Relaxed structures: In0.25Al0.75P/Al0.25Ga0.75As0.9375P0.0625 on In0.25Al0.75P(001)

Each layer is strained to the substrate's lattice, and an alloy is one quasirandom cell.

Bulk Al0.25Ga0.75As0.9375P0.0625, strained in its (001) plane (4 Al, 15 As, 12 Ga and 1 P atoms), relaxed in r2SCAN+rVV10:
32
Lattice="7.8758 0 0 0 7.8758 0 0 0 11.4142" pbc="T T T"
Ga 3.943 3.938 0.717
Al 7.873 3.937 0.707
Al 7.826 0 0.751
Ga 3.982 7.875 0.754
As 1.966 0 2.137
P 5.905 -0.001 2.145
As 1.968 3.938 2.138
As 5.909 3.939 2.141
Ga 5.903 1.929 3.533
Ga 5.903 5.947 3.532
Ga 1.974 1.968 3.568
Ga 1.973 5.907 3.567
As 3.946 1.963 4.986
As 7.868 1.961 4.981
As 3.947 5.914 4.984
As 7.867 5.915 4.978
Ga 3.945 3.94 6.41
Ga 7.869 3.94 6.406
Al 0.002 7.874 6.417
Ga 3.939 7.875 6.421
As 1.969 0.003 7.846
As 5.909 0 7.846
As 1.97 3.935 7.845
As 5.907 3.938 7.847
Al 1.969 1.962 9.285
Ga 5.904 1.969 9.277
Ga 1.971 5.913 9.28
Ga 5.905 5.907 9.274
As 3.942 1.96 10.716
As 7.871 1.957 10.713
As 3.945 5.914 10.714
As 7.87 5.917 10.711

A superlattice of the two layers (23 Al, 22 As, 18 Ga, 7 In and 26 P atoms), relaxed in r2SCAN:
96
Lattice="7.8758 0 0 0 7.8758 0 0 0 33.7948" pbc="T T T"
Al 3.983 0.004 0.693
In 7.827 0.004 0.674
Al 3.985 3.934 0.671
Al 7.821 3.934 0.666
P 1.962 3.934 1.901
P 2.063 0.002 2.012
P 5.904 3.927 2.107
P 5.809 0.01 2.199
In 1.98 1.995 3.511
Al 5.89 1.984 3.525
In 1.98 5.879 3.503
Al 5.891 5.892 3.483
P 4.051 5.894 4.943
P 7.76 5.904 4.921
P 4.031 1.979 4.982
P 7.778 1.971 4.958
Al 3.978 3.953 6.276
Al 7.823 3.954 6.272
Al 3.981 7.857 6.277
Al 7.827 7.858 6.272
P 1.972 4.035 7.523
P 1.966 7.777 7.545
P 5.891 3.938 7.657
P 5.904 7.875 7.679
In 1.987 1.981 8.995
Al 5.888 1.983 8.999
Al 1.983 5.892 8.983
Al 5.891 5.891 8.997
P 7.866 5.808 10.29
P 7.765 2.067 10.385
P 3.949 5.905 10.373
P 4.049 1.968 10.468
Al 3.977 3.957 11.763
Al 7.825 3.961 11.764
Al 3.987 7.855 11.762
In 7.812 7.851 11.768
P 1.963 3.943 13.003
P 2.065 7.873 13.079
P 5.898 3.96 13.196
P 5.794 7.859 13.291
In 1.988 1.985 14.586
Al 5.885 1.99 14.573
In 1.99 5.893 14.596
Al 5.885 5.889 14.607
P 4.045 1.982 16.046
P 7.767 1.964 16.005
P 7.773 5.914 16.022
P 4.04 5.896 16.064
Al 7.839 3.935 17.322
Ga 4.019 0.005 17.378
Al 7.799 0.005 17.357
Ga 3.98 3.934 17.377
As 1.966 0.005 18.715
As 1.959 3.935 18.728
P 5.916 0.003 18.794
As 5.926 3.936 18.811
Ga 5.912 1.924 20.178
Ga 1.973 1.967 20.162
Ga 1.973 5.911 20.154
Ga 5.911 5.953 20.171
As 0.009 1.959 21.6
As 3.937 1.962 21.599
As 0.008 5.919 21.593
As 3.938 5.916 21.592
Ga 0.002 3.942 23.015
Ga 3.942 3.942 23.019
Al 0.01 7.874 23.029
Ga 3.934 7.874 23.031
As 5.913 0 24.447
As 1.968 0.004 24.457
As 1.971 3.937 24.459
As 5.91 3.939 24.452
Al 1.966 1.96 25.89
Ga 5.908 1.966 25.882
Ga 1.969 5.918 25.886
Ga 5.91 5.91 25.881
As 0 1.956 27.325
As 3.939 1.95 27.31
As 3.943 5.923 27.308
As 7.874 5.918 27.324
Al 0.007 3.938 28.731
Ga 3.935 3.938 28.7
Ga 3.975 7.874 28.776
Al 7.837 7.875 28.78
As 5.889 3.94 30.117
As 1.99 3.939 30.151
As 1.972 7.874 30.184
P 5.902 7.874 30.153
Ga 5.882 1.941 31.512
Ga 5.883 5.935 31.517
Ga 1.999 1.981 31.601
Ga 1.999 5.894 31.607
As 7.844 2.059 32.929
As 7.843 5.817 32.937
As 3.978 1.96 33.031
As 3.979 5.916 33.04
